Relaxed structures: I4/mcm TiSb2(110) on P41212 Ti5Si4(001)

5 cells of TiSb2(110) on 3 of Ti5Si4(001), with [1-10] along [110]; the film is strained by +0.0% and −2.0% in the plane and +0.8% along its normal. The learned potential PET-MAD placed the film on the substrate, for up to three pairs of terminations. DFT then relaxed up to 6 Å on each side of the interface, with the rest of the substrate held and the rest of the film rigid, and the same atoms of each slab alone.

The interface (60 Sb, 48 Si and 90 Ti atoms), relaxed in r2SCAN+rVV10:
198
Lattice="6.6787 6.6787 0 -13.3574 6.6787 0 0 0 38.4" pbc="T T F"
Si -1.523 2.876 6.646
Si -8.202 9.554 6.646
Si -1.523 9.554 6.646
Ti -10.024 7.693 6.734
Ti -3.345 7.693 6.734
Ti 3.333 7.693 6.734
Si -5.164 5.889 7.026
Si 1.514 5.889 7.026
Si -5.164 12.567 7.026
Ti -0.052 1.047 7.489
Ti -6.731 7.725 7.489
Ti -0.052 7.725 7.489
Ti -3.319 4.354 7.553
Ti 3.359 4.354 7.553
Ti -3.32 11.033 7.553
Si -4.736 2.44 8.203
Si 1.943 2.44 8.203
Si -4.736 9.119 8.203
Si -8.618 6.331 8.272
Si -1.94 6.331 8.272
Si 4.739 6.331 8.272
Ti -6.704 4.37 8.545
Ti -0.025 4.37 8.545
Ti -6.704 11.049 8.545
Ti -2.202 2.185 9.062
Ti -8.881 8.864 9.062
Ti -2.202 8.864 9.062
Ti -11.016 6.73 9.502
Ti -4.337 6.73 9.502
Ti 2.342 6.73 9.502
Si 0.282 2.024 9.827
Si -6.397 8.703 9.827
Si 0.282 8.703 9.827
Si -9.052 4.701 9.963
Si -2.373 4.701 9.963
Si 4.305 4.701 9.963
Ti -4.32 3.323 10.56
Ti 2.358 3.323 10.56
Ti -7.667 6.707 10.611
Ti -0.989 6.707 10.611
Ti 5.69 6.707 10.611
Ti -4.32 10.001 10.56
Si -5.735 5.302 11.137
Si 0.943 5.302 11.137
Si -5.735 11.981 11.137
Si -9.71 8.018 11.33
Si -3.032 8.018 11.33
Si 3.647 8.018 11.33
Ti -1.033 3.322 11.695
Ti -7.711 10.001 11.695
Ti -1.033 10.001 11.695
Ti 1.143 1.143 12.084
Ti -5.536 7.822 12.084
Ti 1.143 7.822 12.084
Ti -10.035 5.646 12.474
Ti -3.357 5.646 12.474
Ti 3.322 5.646 12.474
Si 1.327 3.652 12.848
Si -5.357 3.658 12.869
Si -5.342 10.343 12.859
Si -1.371 0.963 13.037
Si -8.056 7.617 13.033
Si -1.363 7.641 13.037
Ti -6.68 12.361 13.548
Ti -3.362 2.366 13.604
Ti -6.672 5.668 13.622
Ti 0.015 5.694 13.554
Ti -3.347 9.041 13.585
Ti -10.06 9.009 13.657
Si -1.986 4.309 14.188
Si -8.68 10.96 14.192
Si -4.653 6.919 14.343
Si 2.006 6.965 14.318
Si -1.987 10.971 14.287
Si -11.38 6.965 14.368
Ti 0.024 2.381 14.729
Ti -6.656 8.999 14.712
Ti 0.015 9.004 14.767
Ti 2.147 4.486 15.133
Ti -4.474 4.478 15.191
Ti -4.489 11.16 15.154
Ti -9.02 6.659 15.506
Ti 4.374 6.683 15.527
Ti -2.27 6.689 15.577
Si -4.196 8.626 15.834
Si -6.968 4.639 15.943
Si -0.419 4.846 15.876
Si 2.376 8.678 15.855
Si -7.089 11.464 15.87
Si -11.041 8.677 16.002
Ti -2.294 3.289 16.615
Ti 1.126 6.648 16.726
Ti -8.998 9.931 16.655
Ti -12.308 6.635 16.767
Ti -5.592 6.566 16.818
Ti -2.274 10.044 16.828
Si -0.782 1.451 17.128
Si -7.513 8.059 17.169
Ti -5.829 9.824 17.213
Si 3.06 5.211 17.356
Si -0.658 8.13 17.454
Ti 0.764 3.647 17.589
Si -3.655 5.049 17.631
Si -3.942 11.745 17.614
Ti -5.453 3.195 17.744
Ti -1.257 5.717 18.241
Ti 5.461 5.674 18.186
Sb -3.315 7.749 18.203
Ti -9.264 6.915 18.381
Sb 3.358 7.811 18.514
Sb -7.216 5.029 18.92
Sb -10.956 8.89 18.99
Sb -5.927 10.616 19.582
Ti -0.502 1.701 19.721
Ti -2.693 3.734 19.727
Ti 0.74 7.186 19.686
Ti 2.854 5.008 19.845
Ti -4.586 5.773 19.912
Ti -6.541 7.738 19.852
Ti -1.254 9.057 19.869
Ti -8.467 9.661 19.962
Ti -3.167 11.064 20.032
Ti -11.769 6.407 20.063
Sb 0.013 4.488 20.401
Sb -5.222 3.042 20.724
Sb 5.378 5.888 20.917
Sb -3.86 8.403 21.029
Sb -9.114 7.048 21.069
Sb -2.182 2.107 22.191
Sb 2.42 6.724 22.201
Sb -0.828 7.39 22.247
Sb 1.095 1.44 22.295
Sb 3.152 3.446 22.297
Sb -2.872 5.355 22.255
Sb -6.171 6.07 22.302
Sb -1.494 10.696 22.325
Sb -6.884 9.379 22.384
Sb -4.803 11.446 22.441
Sb -5.184 3.051 23.786
Sb 0.132 4.414 23.751
Sb 5.476 5.752 23.847
Sb -9.195 7.073 23.915
Sb -3.844 8.392 23.863
Ti -0.516 1.729 24.693
Ti -2.522 3.731 24.682
Ti 2.821 5.067 24.682
Ti -4.524 5.736 24.693
Ti -11.872 6.402 24.682
Ti 0.819 7.072 24.693
Ti -6.529 7.738 24.682
Ti -1.186 9.074 24.682
Ti -8.531 9.743 24.693
Ti -3.188 11.079 24.693
Sb 2.155 2.395 25.622
Sb -7.195 5.067 25.622
Sb -1.852 6.403 25.622
Sb 3.491 7.738 25.622
Sb -5.86 10.41 25.622
Sb -0.888 3.387 27.065
Sb -4.162 4.075 27.067
Sb 4.455 4.723 27.065
Sb 1.181 5.411 27.067
Sb -10.238 6.059 27.065
Sb 6.524 6.747 27.067
Sb -4.895 7.395 27.065
Sb -8.169 8.083 27.067
Sb 0.448 8.73 27.065
Sb -2.826 9.418 27.067
Sb 2.154 2.398 28.564
Sb -7.196 5.069 28.564
Sb -1.853 6.405 28.564
Sb 3.49 7.741 28.564
Sb -5.861 10.412 28.564
Ti -0.517 1.723 29.405
Ti -2.516 3.731 29.416
Ti 2.827 5.067 29.416
Ti -4.524 5.731 29.405
Ti -11.866 6.403 29.416
Ti 0.819 7.066 29.405
Ti -6.523 7.739 29.416
Ti -1.18 9.074 29.416
Ti -8.531 9.738 29.405
Ti -3.188 11.074 29.405
Sb -5.184 3.06 30.497
Sb 0.159 4.396 30.497
Sb 5.502 5.732 30.497
Sb -9.191 7.067 30.497
Sb -3.848 8.403 30.497
Sb 1.07 1.331 31.809
Sb -2.119 2.124 31.804
Sb 3.224 3.46 31.804
Sb -2.937 5.338 31.809
Sb -6.126 6.131 31.804
Sb 2.406 6.674 31.809
Sb -0.783 7.467 31.804
Sb -6.944 9.346 31.809
Sb -1.601 10.681 31.809
Sb -4.79 11.474 31.804

The strained slab of I4/mcm TiSb2(110) alone (60 Sb and 30 Ti atoms), relaxed in r2SCAN+rVV10:
90
Lattice="6.6787 6.6787 0 -13.3574 6.6787 0 0 0 25.92" pbc="T T F"
Sb 2.18 2.363 6.381
Sb -7.177 5.043 6.379
Sb -1.827 6.371 6.378
Sb 3.523 7.699 6.38
Sb -5.842 10.386 6.382
Ti -4.501 5.703 7.55
Ti -0.495 1.697 7.554
Sb -5.169 3.032 7.551
Ti -2.499 3.7 7.561
Sb 0.173 4.368 7.581
Ti 2.844 5.036 7.566
Sb 5.516 5.703 7.614
Ti -11.848 6.37 7.567
Sb -9.177 7.039 7.595
Ti 0.84 7.039 7.55
Ti -6.505 7.706 7.564
Sb -3.834 8.375 7.569
Ti -1.162 9.042 7.56
Ti -8.509 9.71 7.555
Ti -3.166 11.045 7.552
Sb 1.15 1.354 9.882
Sb -2.149 2.037 9.877
Sb 3.196 3.37 9.879
Sb -2.858 5.361 9.879
Sb -6.15 6.038 9.877
Sb 2.483 6.699 9.88
Sb -0.81 7.378 9.876
Sb -6.862 9.364 9.881
Sb -1.519 10.7 9.88
Sb -4.815 11.381 9.878
Sb -5.179 3.028 11.434
Sb 0.164 4.364 11.431
Sb 5.507 5.699 11.425
Sb -9.186 7.035 11.429
Sb -3.843 8.371 11.432
Ti -2.507 3.693 12.247
Ti 2.836 5.029 12.247
Ti -11.857 6.365 12.247
Ti -6.514 7.701 12.247
Ti -1.171 9.036 12.247
Ti -0.501 1.692 12.258
Ti -4.508 5.699 12.258
Ti 0.835 7.034 12.258
Ti -8.516 9.706 12.258
Ti -3.173 11.042 12.258
Sb 2.17 2.358 13.188
Sb -7.18 5.029 13.188
Sb -1.837 6.365 13.188
Sb 3.506 7.701 13.188
Sb -5.844 10.372 13.188
Sb -0.873 3.35 14.631
Sb -4.147 4.038 14.633
Sb 4.47 4.686 14.631
Sb 1.196 5.374 14.633
Sb -10.223 6.022 14.631
Sb 6.539 6.709 14.633
Sb -4.88 7.357 14.631
Sb -8.154 8.045 14.633
Sb 0.463 8.693 14.631
Sb -2.811 9.381 14.633
Sb 2.169 2.36 16.13
Sb -7.181 5.032 16.13
Sb -1.838 6.367 16.13
Sb 3.505 7.703 16.13
Sb -5.845 10.375 16.13
Ti -0.502 1.686 16.971
Ti -2.501 3.694 16.982
Ti 2.842 5.03 16.982
Ti -4.509 5.693 16.971
Ti -11.851 6.365 16.982
Ti 0.834 7.029 16.971
Ti -6.508 7.701 16.982
Ti -1.165 9.037 16.982
Ti -8.516 9.7 16.971
Ti -3.173 11.036 16.971
Sb -5.169 3.023 18.063
Sb 0.174 4.358 18.063
Sb 5.517 5.694 18.063
Sb -9.176 7.03 18.063
Sb -3.833 8.366 18.063
Sb 1.085 1.294 19.374
Sb -2.103 2.087 19.369
Sb 3.24 3.422 19.369
Sb -2.922 5.301 19.374
Sb -6.11 6.094 19.369
Sb 2.421 6.637 19.374
Sb -0.767 7.43 19.369
Sb -6.929 9.308 19.374
Sb -1.586 10.644 19.374
Sb -4.775 11.437 19.369

The interface (60 Sb, 48 Si and 90 Ti atoms), relaxed in r2SCAN+rVV10:
198
Lattice="6.6787 6.6787 0 -13.3574 6.6787 0 0 0 40.32" pbc="T T F"
Ti -4.547 4.404 7.386
Ti 2.132 4.404 7.386
Ti -4.547 11.082 7.386
Si -7.027 4.856 7.844
Si -0.348 4.856 7.844
Si -7.027 11.535 7.844
Ti -9.078 6.627 7.962
Ti -2.399 6.627 7.962
Ti 4.28 6.627 7.962
Si -10.822 8.606 8.163
Si -4.144 8.606 8.163
Si 2.535 8.606 8.163
Ti -2.258 3.427 8.715
Ti -8.937 10.106 8.715
Ti -2.258 10.106 8.715
Ti -12.295 6.709 8.817
Ti -5.616 6.709 8.817
Ti 1.062 6.709 8.817
Si -0.939 1.372 9.433
Si -7.618 8.051 9.433
Si -0.939 8.051 9.433
Si -10.357 5.273 9.568
Si -3.679 5.273 9.568
Si 3 5.273 9.568
Ti -5.635 3.377 9.828
Ti 1.043 3.377 9.828
Ti -5.635 10.056 9.828
Ti -7.816 5.537 10.289
Ti -1.138 5.537 10.289
Ti -7.816 12.216 10.289
Ti -9.978 7.701 10.715
Ti -3.3 7.701 10.715
Ti 3.379 7.701 10.715
Si -1.327 3.056 11.066
Si -8.006 9.735 11.066
Si -1.327 9.735 11.066
Si -5.309 5.729 11.242
Si 1.37 5.729 11.242
Si -5.309 12.407 11.242
Ti -0.024 0.992 11.793
Ti -6.703 7.671 11.793
Ti -0.024 7.671 11.793
Ti -3.312 4.324 11.885
Ti 3.367 4.324 11.885
Ti -3.312 11.003 11.885
Si -4.715 2.391 12.388
Si 1.964 2.391 12.388
Si -4.715 9.07 12.388
Si -8.679 6.374 12.565
Si -2 6.374 12.565
Si 4.679 6.374 12.565
Ti -6.696 4.372 12.944
Ti -0.017 4.372 12.944
Ti -6.696 11.051 12.944
Ti -2.196 2.196 13.333
Ti -8.875 8.875 13.333
Ti -2.196 8.875 13.333
Ti -11.021 6.704 13.748
Ti -4.38 6.677 13.753
Ti 2.32 6.688 13.755
Si 0.329 2.002 14.092
Si -6.361 8.683 14.105
Si 0.323 8.686 14.116
Si -9.04 4.707 14.294
Si -2.388 4.726 14.294
Si 4.301 4.716 14.295
Ti -4.336 3.338 14.82
Ti 2.354 3.326 14.815
Ti -4.324 10.001 14.78
Ti -7.666 6.706 14.876
Ti -0.982 6.707 14.872
Ti 5.686 6.717 14.856
Si -5.74 11.995 15.376
Si -5.737 5.318 15.52
Si 0.961 5.327 15.475
Si -9.723 8.028 15.628
Si -3.058 8.005 15.57
Si 3.624 8.027 15.595
Ti -0.953 3.302 15.905
Ti -7.715 9.943 15.987
Ti -0.965 9.985 16.006
Ti -12.199 7.834 16.401
Ti -5.552 7.819 16.412
Ti 1.156 7.828 16.438
Ti -10.001 5.608 16.726
Ti 3.399 5.649 16.777
Ti -3.363 5.683 16.802
Si 1.402 3.708 17.119
Si -5.275 10.431 17.069
Si -1.373 0.94 17.167
Si -5.253 3.685 17.151
Si -8.072 7.553 17.236
Si -1.42 7.628 17.201
Ti -6.753 12.318 17.811
Ti -0.081 5.716 17.939
Ti -3.457 8.988 17.869
Ti -3.348 2.221 18.017
Ti -6.656 5.608 18.089
Ti -10.102 8.981 18.08
Si -1.852 4.113 18.255
Si -1.907 10.866 18.472
Si -8.638 10.93 18.621
Ti 0.037 2.285 18.743
Si -11.342 6.874 18.668
Ti -6.651 9.161 18.656
Si 2.07 6.897 18.767
Ti 0.148 8.86 18.797
Si -4.854 7.181 18.861
Sb 1.41 4.437 19.906
Sb -4.457 3.968 19.952
Sb -8.242 7.659 20.124
Sb 6.562 6.617 20.359
Sb -2.627 9.172 20.42
Ti -1.482 4.311 20.813
Ti 3.769 5.786 20.776
Sb -0.593 6.934 20.916
Ti -3.501 6.479 20.954
Ti -7.507 10.548 21.039
Ti -8.791 5.158 21.148
Ti 1.909 8.016 21.095
Ti -5.413 8.471 21.109
Ti -10.805 7.184 21.173
Ti -0.132 9.906 21.314
Ti 0.537 2.42 21.512
Sb -2.148 1.796 21.862
Sb -4.801 11.141 21.884
Sb -6.141 5.871 22.019
Sb -10.071 9.815 22.043
Sb -3.053 4.855 23.404
Sb 2.225 6.204 23.402
Sb -5.109 2.794 23.524
Sb 0.098 4.283 23.493
Sb -9.133 6.814 23.507
Sb -3.768 8.096 23.493
Sb -7.088 8.854 23.495
Sb -7.836 12.097 23.5
Sb -12.42 7.399 23.62
Sb -1.776 10.184 23.569
Sb -2.124 1.806 24.896
Sb -6.113 5.832 24.939
Sb -10.123 9.838 24.946
Sb -4.789 11.153 24.899
Sb -0.78 7.173 25.043
Ti 0.558 2.475 25.856
Ti -1.443 4.48 25.867
Ti -8.792 5.147 25.856
Ti 3.9 5.816 25.867
Ti -3.449 6.482 25.856
Ti -10.793 7.152 25.867
Ti 1.894 7.818 25.856
Ti -5.45 8.488 25.867
Ti -0.107 9.823 25.867
Ti -7.456 10.49 25.856
Sb -4.115 3.811 26.797
Sb 1.228 5.147 26.797
Sb -8.122 7.818 26.797
Sb -2.779 9.154 26.797
Sb -6.786 13.161 26.797
Sb -1.082 2.82 28.241
Sb -7.157 4.803 28.24
Sb -10.432 5.491 28.241
Sb -1.814 6.139 28.24
Sb -5.089 6.827 28.241
Sb 3.529 7.475 28.24
Sb 0.254 8.163 28.241
Sb -11.165 8.81 28.24
Sb -5.822 10.146 28.24
Sb -9.096 10.834 28.241
Sb -4.116 3.813 29.739
Sb 1.227 5.149 29.739
Sb -8.123 7.821 29.739
Sb -2.78 9.156 29.739
Sb -6.787 13.164 29.739
Ti 0.565 2.476 30.59
Ti -1.444 4.475 30.579
Ti -8.786 5.147 30.59
Ti 3.899 5.811 30.579
Ti -3.443 6.483 30.59
Ti -10.794 7.146 30.579
Ti 1.9 7.819 30.59
Ti -5.451 8.482 30.579
Ti -0.108 9.818 30.579
Ti -7.45 10.49 30.59
Sb -2.103 1.804 31.672
Sb -6.11 5.812 31.672
Sb -0.767 7.147 31.672
Sb -10.118 9.819 31.672
Sb -4.775 11.155 31.672
Sb -5.199 2.747 32.983
Sb 0.143 4.083 32.983
Sb -3.045 4.876 32.978
Sb 2.298 6.211 32.978
Sb -9.207 6.754 32.983
Sb -12.395 7.547 32.978
Sb -3.864 8.09 32.983
Sb -7.052 8.883 32.978
Sb -1.709 10.219 32.978
Sb -7.871 12.097 32.983

The interface (60 Sb, 48 Si and 90 Ti atoms), relaxed in r2SCAN+rVV10:
198
Lattice="6.6787 6.6787 0 -13.3574 6.6787 0 0 0 40.32" pbc="T T F"
Si -5.188 5.889 7.426
Si 1.491 5.889 7.426
Si -5.187 12.568 7.426
Ti -0.103 0.994 7.735
Ti -6.782 7.673 7.735
Ti -0.103 7.673 7.735
Ti -3.391 4.314 7.81
Ti 3.288 4.314 7.81
Ti -3.391 10.993 7.81
Si 1.992 2.284 8.319
Si -4.687 8.963 8.319
Si 1.992 8.963 8.319
Si -8.755 6.37 8.406
Si -2.076 6.37 8.406
Si 4.603 6.37 8.406
Ti -6.689 4.422 8.943
Ti -0.01 4.422 8.943
Ti -6.689 11.101 8.943
Ti -2.178 2.222 9.214
Ti -8.857 8.901 9.214
Ti -2.178 8.901 9.214
Ti -11.03 6.715 9.771
Ti -4.351 6.715 9.771
Ti 2.328 6.715 9.771
Si 0.287 2.022 10.006
Si -6.392 8.701 10.006
Si 0.287 8.701 10.006
Si -9.058 4.702 10.149
Si -2.38 4.702 10.149
Si 4.299 4.702 10.149
Ti -4.331 3.311 10.729
Ti 2.348 3.311 10.729
Ti -4.331 9.99 10.729
Ti -7.683 6.71 10.789
Ti -1.004 6.71 10.789
Ti 5.675 6.71 10.789
Si -5.752 5.298 11.365
Si 0.927 5.298 11.365
Si -5.752 11.976 11.365
Si -9.702 8.033 11.524
Si -3.023 8.033 11.524
Si 3.656 8.033 11.524
Ti -1.04 3.318 11.89
Ti -7.718 9.996 11.89
Ti -1.04 9.996 11.89
Ti 1.143 1.148 12.291
Ti -5.536 7.827 12.291
Ti 1.143 7.827 12.291
Ti -10.035 5.646 12.674
Ti -3.357 5.646 12.674
Ti 3.322 5.646 12.674
Si -5.349 3.642 13.051
Si 1.33 3.642 13.051
Si -5.349 10.321 13.051
Si -1.374 0.951 13.222
Si -8.053 7.63 13.222
Si -1.374 7.63 13.222
Ti -3.365 2.351 13.834
Ti -6.659 5.679 13.796
Ti 0.028 5.693 13.762
Ti -10.045 9.023 13.839
Ti -3.36 9.028 13.817
Ti -6.67 12.352 13.801
Si -1.947 4.289 14.335
Si -8.659 10.972 14.447
Si -1.97 10.978 14.383
Si -4.667 6.957 14.521
Si 2.019 6.967 14.537
Si -11.349 6.958 14.569
Ti 0.046 2.301 14.942
Ti 0.018 8.999 14.884
Ti -6.659 8.998 14.955
Ti -4.492 4.476 15.36
Ti 2.195 4.474 15.366
Ti -4.495 11.144 15.351
Ti -2.293 6.648 15.661
Ti -8.965 6.664 15.731
Ti 4.377 6.665 15.713
Si -7.003 4.674 16.15
Si -0.327 4.721 16.086
Si -10.898 8.591 16.239
Si -4.271 8.592 16.152
Si 2.342 8.669 16.197
Si -7.017 11.396 16.172
Ti -2.314 3.32 16.681
Ti -2.35 9.999 16.746
Ti 1.003 6.66 16.833
Ti -5.605 6.588 16.889
Ti -9.023 10.069 16.934
Ti -12.288 6.614 16.973
Si -0.977 8.056 17.311
Si -0.886 1.345 17.388
Si -7.548 8.043 17.379
Si -10.243 5.337 17.613
Si -3.529 5.315 17.651
Si 2.962 5.438 17.737
Ti 1.061 3.318 17.761
Ti -5.503 10.018 17.826
Ti -5.871 3.167 17.954
Ti -1.122 5.696 18.394
Ti 3.313 7.894 18.413
Ti -7.903 5.491 18.474
Ti -3.398 7.706 18.462
Ti 5.373 5.646 18.556
Ti -9.886 7.723 18.617
Si -1.153 3.234 18.859
Si -7.702 9.733 19.138
Si -2.87 10.218 19.253
Sb -5.916 6.806 19.689
Sb -5.38 12.319 19.738
Sb 2.845 3.752 19.877
Sb -1.144 7.91 20.127
Sb -2.72 2.576 20.623
Ti -5.763 9.456 20.93
Ti -7.325 3.965 20.974
Ti -9.344 5.936 20.962
Ti 3.432 6.447 20.955
Ti 1.374 8.667 21.038
Ti 0.012 3.415 21.09
Ti -11.301 8.009 21.108
Ti -1.948 5.335 21.175
Ti -7.921 11.279 21.197
Ti -3.777 7.477 21.271
Sb -8.539 8.518 21.69
Sb -0.607 0.614 21.811
Sb -4.729 4.798 21.816
Sb 0.75 6.007 21.84
Sb -3.241 10.087 22.099
Sb 1.749 2.994 23.426
Sb -7.614 5.71 23.372
Sb -5.586 7.768 23.44
Sb -1.561 3.711 23.527
Sb 3.753 5.038 23.474
Sb -10.903 6.394 23.452
Sb -2.195 7.011 23.525
Sb 3.021 8.342 23.503
Sb -0.215 9.08 23.464
Sb -6.233 11.008 23.454
Sb -0.568 0.696 24.842
Sb -4.596 4.716 24.863
Sb 0.78 6.034 24.858
Sb -8.582 8.703 24.896
Sb -3.231 10.059 24.964
Ti 0.096 3.373 25.826
Ti -7.253 4.039 25.816
Ti -1.91 5.375 25.816
Ti -9.254 6.044 25.826
Ti 3.433 6.711 25.816
Ti -3.911 7.38 25.826
Ti -11.26 8.046 25.816
Ti 1.432 8.716 25.826
Ti -5.917 9.382 25.816
Ti -7.919 11.387 25.826
Sb -2.576 2.704 26.756
Sb 2.767 4.039 26.756
Sb -6.583 6.711 26.756
Sb -1.24 8.047 26.756
Sb -5.247 12.054 26.756
Sb 0.457 1.712 28.201
Sb -5.619 3.696 28.199
Sb -0.276 5.032 28.199
Sb -3.55 5.719 28.201
Sb 5.067 6.367 28.199
Sb 1.793 7.055 28.201
Sb -9.626 7.703 28.199
Sb -4.283 9.039 28.199
Sb -7.557 9.727 28.201
Sb -2.214 11.062 28.201
Sb -2.577 2.706 29.698
Sb 2.766 4.042 29.698
Sb -6.584 6.713 29.698
Sb -1.241 8.049 29.698
Sb -5.248 12.056 29.698
Ti 0.095 3.367 30.539
Ti -7.247 4.04 30.55
Ti -1.904 5.375 30.55
Ti -9.255 6.039 30.539
Ti 3.439 6.711 30.55
Ti -3.912 7.375 30.539
Ti -11.254 8.047 30.55
Ti 1.431 8.71 30.539
Ti -5.911 9.383 30.55
Ti -7.919 11.382 30.539
Sb -0.565 0.697 31.631
Sb -4.572 4.704 31.631
Sb 0.771 6.04 31.631
Sb -8.579 8.711 31.631
Sb -3.236 10.047 31.631
Sb 1.682 2.975 32.943
Sb -1.506 3.768 32.937
Sb 3.837 5.104 32.937
Sb -7.668 5.647 32.943
Sb -10.857 6.44 32.937
Sb -2.325 6.982 32.943
Sb -5.514 7.775 32.937
Sb 3.018 8.318 32.943
Sb -0.171 9.111 32.937
Sb -6.332 10.99 32.943
